Relaxed structures: Cu6Sn5 with Ni on 5 of 12 Cu sites and Bi on 5 of 10 Sn sites

The cell and atoms relaxed within their starting symmetry. The learned potential PET-MAD chose the sites of any additives.

The crystal (Bi5Cu7Ni5Sn5), relaxed in r2SCAN:
22
Lattice="6.6997 0.0514 0.0256 2.6781 6.1299 0.0311 1.3185 0.878 9.7657" pbc="T T T"
Cu 6.644 0.102 0.047
Bi 5.08 4.827 0.429
Ni 1.999 1.293 1.013
Bi 8.225 3.979 1.522
Cu 4.012 2.71 1.986
Sn 6.351 1.457 2.442
Ni 3.577 5.336 2.563
Ni 5.929 3.959 3.019
Bi 3.059 0.533 3.385
Cu 8.104 5.243 3.985
Sn 3.752 3.824 4.597
Cu 10.025 6.614 4.931
Sn 6.935 3.191 5.245
Cu 2.548 1.805 5.842
Bi 7.6 6.538 6.389
Ni 4.759 3.08 6.849
Sn 4.424 5.626 7.283
Ni 7.062 1.711 7.364
Cu 6.734 4.297 7.801
Bi 2.507 3.025 8.345
Cu 8.803 5.798 8.751
Sn 5.573 2.318 9.403
